Relaxed point defects in N3CH (P21/c)

Each is one defect in a periodic cell, named by the atoms that it adds and removes. Nearby atoms may have rearranged, and its site needn't be the most stable one. Unless it was free, the lattice is the bulk crystal's, which may come from another functional.

O in place of one N atom (C24H24N71O, charge +1), loosely relaxed in r2SCAN+rVV10:
120
Lattice="1.9248 0 9.4087 10.1706 0 2.4255 0 14.8409 0" pbc="T T T"
N 1.637 11.614 0.708
N 1.427 1.885 0.785
H 2.307 4.997 0.798
C 2.059 3.981 1.064
N 5.107 11.767 1.394
N 4.796 1.878 1.593
H 5.775 4.964 1.642
C 5.488 3.954 1.895
C 1.699 2.176 2.05
N 8.504 11.765 2.204
N 2.093 3.45 2.285
H 1.985 11.261 2.308
N 8.228 1.898 2.377
N 2.753 8.67 2.388
H 5.296 11.566 2.405
H 9.105 5.012 2.454
C 8.857 3.991 2.697
N 3.593 6.476 2.739
N 3.199 7.538 2.658
N 0.798 13.913 2.789
N 1.18 0.148 2.857
C 5.087 2.144 2.86
N 1.611 1.275 3.116
N 5.514 3.406 3.109
N 6.102 8.634 3.215
N 2.238 10.829 3.241
H 8.647 11.592 3.227
N 6.583 7.527 3.499
C 2.651 9.543 3.451
C 8.494 2.169 3.648
N 7.01 6.475 3.598
N 4.091 13.899 3.602
N 4.516 0.118 3.659
N 4.993 1.227 3.914
N 8.885 3.44 3.91
H 2.485 4.196 3.858
N 9.533 8.691 4.003
N 5.614 10.836 3.977
C 6.016 9.568 4.25
N 9.983 7.572 4.291
N 7.537 13.913 4.332
N 7.947 0.134 4.42
N 10.393 6.512 4.387
C 2.227 11.405 4.447
N 8.404 1.249 4.699
H 5.887 4.168 4.684
N 2.902 9.3 4.719
H 1.938 12.42 4.672
N 8.989 10.861 4.796
N 2.662 4.362 4.873
C 9.421 9.602 5.057
C 5.659 11.41 5.178
N 2.618 10.487 5.311
H 5.432 12.442 5.396
H 3.289 2.431 5.506
H 9.253 4.21 5.486
N 2.412 5.548 5.48
N 6.296 9.318 5.521
N 6.047 4.343 5.701
C 3.041 3.448 5.767
C 9.005 11.417 6.006
N 6.05 10.522 6.094
H 8.719 12.431 6.245
H 6.72 2.43 6.35
N 5.782 5.532 6.293
N 9.712 9.344 6.326
H 2.772 10.639 6.331
N 9.428 4.383 6.501
C 6.443 3.443 6.602
C 2.679 5.256 6.745
N 9.421 10.531 6.914
N 3.069 3.981 6.987
H 10.085 2.465 7.146
N 9.168 5.571 7.099
H 6.225 10.712 7.104
N 3.739 13.551 7.207
C 9.826 3.482 7.399
N 2.143 7.289 7.547
N 1.749 8.359 7.48
C 6.058 5.255 7.561
N 4.181 14.667 7.559
N 4.572 0.885 7.673
N 6.465 3.988 7.817
N 2.585 6.165 7.803
H 9.576 10.706 7.933
N 3.195 11.366 7.92
N 7.097 13.676 7.937
C 3.589 12.594 8.165
N 7.621 14.763 8.226
N 8.085 0.959 8.326
N 5.503 7.295 8.349
N 5.094 8.36 8.282
C 9.451 5.29 8.364
H 3.424 3.236 8.563
N 9.861 4.022 8.616
N 5.959 6.177 8.608
N 6.556 11.486 8.69
N 10.583 13.592 8.691
C 6.996 12.74 8.971
N 11.025 14.713 8.987
N 11.431 0.933 9.096
N 8.488 8.377 9.085
N 8.9 7.315 9.159
C 3.192 10.806 9.16
H 6.829 3.241 9.388
N 9.361 6.199 9.423
H 2.908 9.784 9.366
N 9.991 11.434 9.494
O 3.833 12.833 9.459
N 3.601 3.067 9.58
C 10.445 12.686 9.748
C 6.6 10.899 9.887
H 6.343 9.873 10.1
H 10.235 3.27 10.18
N 7.295 12.974 10.242
N 6.996 3.062 10.404
C 9.993 10.886 10.71
H 9.684 9.88 10.955
N 10.739 12.943 11.017
N 10.404 3.092 11.196

O in place of one N atom (C24H24N71O, charge -1), loosely relaxed in r2SCAN+rVV10:
120
Lattice="1.9248 0 9.4087 10.1706 0 2.4255 0 14.8409 0" pbc="T T T"
N 1.451 1.876 0.748
N 1.386 10.387 0.707
H 2.367 4.983 0.939
C 2.109 3.954 1.136
H 1.754 11.243 1.132
N 5.01 11.753 1.438
N 4.861 1.911 1.585
H 5.683 5.045 1.645
N 0.379 6.667 1.754
C 5.458 4.019 1.888
C 1.727 2.096 2.025
N 2.136 3.355 2.326
N 8.49 11.809 2.318
N 8.203 1.914 2.409
H 9.177 5.003 2.438
H 5.176 11.587 2.451
N 0.7 13.843 2.583
N 1.143 0.043 2.717
C 8.896 3.992 2.69
N 2.938 8.778 2.672
C 5.133 2.191 2.851
N 3.3 7.635 2.935
N 1.632 1.14 3.039
N 3.633 6.537 2.951
N 5.507 3.47 3.1
N 6.192 8.662 3.215
N 2.448 10.999 3.338
H 8.656 11.631 3.337
N 7.004 6.461 3.543
N 6.618 7.534 3.475
N 4.266 13.917 3.534
N 4.64 0.149 3.628
C 8.512 2.184 3.669
C 2.769 9.731 3.678
N 5.062 1.281 3.908
N 8.943 3.447 3.904
H 2.52 4.051 3.879
N 5.673 10.838 4.025
N 9.3 8.674 4.1
N 9.979 7.657 4.223
C 6.07 9.567 4.275
N 7.516 13.951 4.437
N 7.945 0.166 4.488
C 2.408 11.587 4.529
N 8.431 1.279 4.73
H 5.908 4.177 4.675
H 2.193 12.627 4.72
N 2.676 4.251 4.896
N 8.945 10.88 4.919
N 2.948 9.497 4.978
C 9.37 9.611 5.131
C 5.667 11.367 5.247
H 9.335 4.166 5.465
N 2.336 5.434 5.46
N 6.309 9.275 5.545
N 2.697 10.724 5.507
H 5.39 12.377 5.506
H 3.441 2.394 5.609
N 6.069 4.342 5.694
C 3.113 3.399 5.823
N 6.032 10.455 6.148
C 9.099 11.429 6.12
N 5.764 5.518 6.294
H 6.735 2.429 6.356
N 9.762 9.339 6.368
H 8.873 12.45 6.385
N 9.475 4.341 6.486
C 6.457 3.442 6.598
H 2.895 11.021 6.553
C 2.613 5.212 6.736
N 3.092 3.978 7.024
N 9.578 10.533 6.983
N 9.143 5.516 7.074
N 3.69 13.608 7.135
H 10.162 2.439 7.161
H 6.165 10.622 7.171
N 4.196 14.711 7.302
N 4.666 0.914 7.376
C 9.857 3.446 7.399
N 1.851 7.192 7.426
C 6.011 5.242 7.566
N 6.442 3.98 7.816
N 2.441 6.152 7.755
N 7.123 13.543 7.909
H 9.786 10.695 7.991
N 3.209 11.532 7.96
N 7.971 0.891 8.241
N 5.078 8.338 8.164
N 7.567 14.664 8.171
N 5.447 7.271 8.307
C 9.366 5.243 8.351
H 2.681 9.617 8.357
C 3.662 12.718 8.352
H 3.479 3.287 8.595
N 9.807 3.987 8.615
N 5.854 6.141 8.624
N 6.508 11.397 8.733
N 10.471 13.632 8.804
C 3.076 10.5 8.866
N 8.328 8.323 9.01
C 6.981 12.642 8.97
N 10.942 14.746 9.05
N 11.356 0.969 9.1
N 8.73 7.26 9.109
H 6.83 3.273 9.379
N 9.177 6.141 9.402
O 4.035 13.17 9.429
N 3.641 3.088 9.61
N 10.024 11.444 9.606
N 11.483 8.185 9.7
C 10.392 12.722 9.862
C 6.485 10.869 9.956
H 10.202 3.265 10.195
H 6.123 9.889 10.225
N 7.267 12.914 10.235
N 7.013 3.106 10.397
C 10.056 10.899 10.821
H 9.829 9.873 11.065
N 10.647 13.003 11.133
N 10.392 3.096 11.209

O in place of one N atom (C24H24N71O, atomic moments summing to 0.7 μB), loosely relaxed in r2SCAN+rVV10:
120
Lattice="1.9248 0 9.4087 10.1706 0 2.4255 0 14.8409 0" pbc="T T T"
N 1.447 1.874 0.709
H 2.345 4.985 0.814
N 1.5 10.93 0.811
C 2.09 3.962 1.046
N 5.061 11.755 1.44
N 4.829 1.89 1.55
H 5.745 4.996 1.616
C 5.482 3.978 1.861
C 1.709 2.131 1.983
N 2.107 3.4 2.253
N 8.501 11.793 2.272
N 8.207 1.877 2.371
H 9.142 4.978 2.417
H 1.97 11.079 2.431
H 5.256 11.575 2.45
N 1.169 0.087 2.747
C 8.876 3.963 2.666
N 2.831 8.615 2.682
N 0.774 13.861 2.665
C 5.103 2.16 2.818
N 3.328 7.515 2.945
N 1.611 1.209 3.029
N 3.767 6.462 2.977
N 5.507 3.429 3.074
N 6.21 8.644 3.227
H 8.677 11.627 3.289
N 2.288 10.801 3.383
N 6.693 7.539 3.501
N 4.139 13.909 3.54
N 4.549 0.131 3.608
C 8.494 2.15 3.636
N 7.125 6.485 3.583
C 2.717 9.552 3.699
H 2.454 4.159 3.823
N 5.009 1.248 3.873
N 8.912 3.417 3.879
N 9.535 8.711 4.044
N 5.663 10.819 4.013
N 10.486 6.559 4.342
N 10.039 7.608 4.285
C 6.082 9.556 4.279
N 7.925 0.125 4.443
N 7.497 13.91 4.383
H 5.88 4.177 4.641
C 2.274 11.465 4.555
N 8.404 1.238 4.692
H 1.974 12.493 4.67
N 2.623 4.327 4.84
N 8.984 10.872 4.874
N 2.975 9.436 4.985
C 9.429 9.613 5.105
C 5.661 11.366 5.227
H 9.283 4.169 5.447
H 3.33 2.419 5.457
N 2.34 5.5 5.456
N 2.688 10.672 5.52
H 5.384 12.381 5.466
N 6.344 9.292 5.55
C 3.047 3.425 5.725
N 6.046 4.35 5.658
N 6.059 10.478 6.14
C 9.017 11.402 6.094
H 6.749 2.448 6.305
N 5.752 5.529 6.26
N 9.738 9.333 6.364
H 8.731 12.409 6.356
N 9.44 4.341 6.465
C 6.46 3.456 6.557
C 2.632 5.213 6.717
N 3.072 3.953 6.947
N 9.455 10.506 6.982
H 3.03 11.244 6.981
N 3.704 13.648 7.036
H 10.099 2.424 7.118
N 9.156 5.522 7.065
H 6.21 10.656 7.158
N 4.164 14.789 7.187
N 4.583 1.003 7.255
C 9.825 3.437 7.367
C 6.032 5.254 7.526
N 1.983 7.197 7.54
N 6.464 3.993 7.776
N 2.514 6.107 7.784
N 7.045 13.581 7.926
H 9.624 10.671 7.999
N 3.268 11.595 7.972
N 7.93 0.917 8.242
N 5.032 8.336 8.227
C 3.694 12.855 8.241
N 7.513 14.697 8.181
C 9.406 5.24 8.335
N 5.446 7.277 8.312
H 3.465 3.25 8.522
N 9.823 3.974 8.586
N 5.908 6.161 8.583
H 2.769 9.724 8.716
N 6.538 11.409 8.735
N 10.439 13.603 8.748
N 11.325 0.942 9.042
N 8.401 8.326 9.046
C 3.151 10.708 9.011
C 6.958 12.673 8.985
N 10.908 14.722 8.988
N 8.814 7.265 9.123
H 6.847 3.253 9.349
O 4.037 13.3 9.32
N 9.274 6.147 9.39
N 3.631 3.072 9.539
N 9.949 11.428 9.575
C 10.364 12.695 9.808
N 11.673 8.231 9.908
C 6.569 10.863 9.949
H 10.214 3.235 10.163
H 6.302 9.848 10.198
N 7.249 12.941 10.249
N 7.014 3.08 10.365
C 10.003 10.891 10.793
H 9.74 9.877 11.052
N 10.676 12.975 11.066
N 10.393 3.064 11.178
